Relaxed crystal structures

CeTm2Co (Pnma), relaxed in r2SCAN:
{"group": "Pnma", "cell": {"a": 6.701, "b": 9.479, "c": 6.252}, "sites": [["Ce", "4c", 0.0708, 0.25, 0.133], ["Tm", "8d", 0.1622, 0.0665, 0.6735], ["Co", "4c", 0.3567, 0.25, 0.9797]]}

CeYSb2 (R-3m), relaxed in r2SCAN:
{"group": "R-3m", "cell": {"a": 4.492, "c": 21.97}, "sites": [["Ce", "3a", 0, 0, 0], ["Y", "3b", 0, 0, 0.5], ["Sb", "6c", 0, 0, 0.2467]]}

CeThSb2 (R-3m), relaxed in r2SCAN:
{"group": "R-3m", "cell": {"a": 4.541, "c": 22.311}, "sites": [["Ce", "3a", 0, 0, 0], ["Th", "3b", 0, 0, 0.5], ["Sb", "6c", 0, 0, 0.2487]]}

CeScSb2 (R-3m), relaxed in r2SCAN:
{"group": "R-3m", "cell": {"a": 4.382, "c": 21.333}, "sites": [["Ce", "3a", 0, 0, 0], ["Sc", "3b", 0, 0, 0.5], ["Sb", "6c", 0, 0, 0.2416]]}

CeGdSb2 (R-3m), relaxed in r2SCAN:
{"group": "R-3m", "cell": {"a": 4.508, "c": 22.083}, "sites": [["Ce", "3a", 0, 0, 0], ["Gd", "3b", 0, 0, 0.5], ["Sb", "6c", 0, 0, 0.2474]]}

CeUSb2 (R-3m), relaxed in r2SCAN:
{"group": "R-3m", "cell": {"a": 4.488, "c": 22.599}, "sites": [["Ce", "3a", 0, 0, 0], ["U", "3b", 0, 0, 0.5], ["Sb", "6c", 0, 0, 0.2482]]}

CeLuSb2 (R-3m), relaxed in r2SCAN:
{"group": "R-3m", "cell": {"a": 4.447, "c": 21.717}, "sites": [["Ce", "3a", 0, 0, 0], ["Lu", "3b", 0, 0, 0.5], ["Sb", "6c", 0, 0, 0.2446]]}

CeScSb2 (Fd-3m), relaxed in r2SCAN:
{"group": "Fd-3m", "origin": 2, "cell": {"a": 12.368}, "sites": [["Ce", "16d", 0.5, 0.5, 0.5], ["Sc", "16c", 0, 0, 0], ["Sb", "32e", 0.2417, 0.2417, 0.2417]]}

CeUSb2 (P4/mmm), relaxed in r2SCAN:
{"group": "P4/mmm", "cell": {"a": 4.523, "c": 6.402}, "sites": [["Ce", "1a", 0, 0, 0], ["U", "1d", 0.5, 0.5, 0.5], ["Sb", "1c", 0.5, 0.5, 0], ["Sb", "1b", 0, 0, 0.5]]}

CeUSb2 (P-3m1), relaxed in r2SCAN:
{"group": "P-3m1", "cell": {"a": 4.458, "c": 7.838}, "sites": [["Ce", "1a", 0, 0, 0], ["U", "1b", 0, 0, 0.5], ["Sb", "2d", "1/3", "2/3", 0.2566]]}

CeUSb2 (Fd-3m), relaxed in r2SCAN:
{"group": "Fd-3m", "origin": 2, "cell": {"a": 12.796}, "sites": [["Ce", "16d", 0.5, 0.5, 0.5], ["U", "16c", 0, 0, 0], ["Sb", "32e", 0.2486, 0.2486, 0.2486]]}
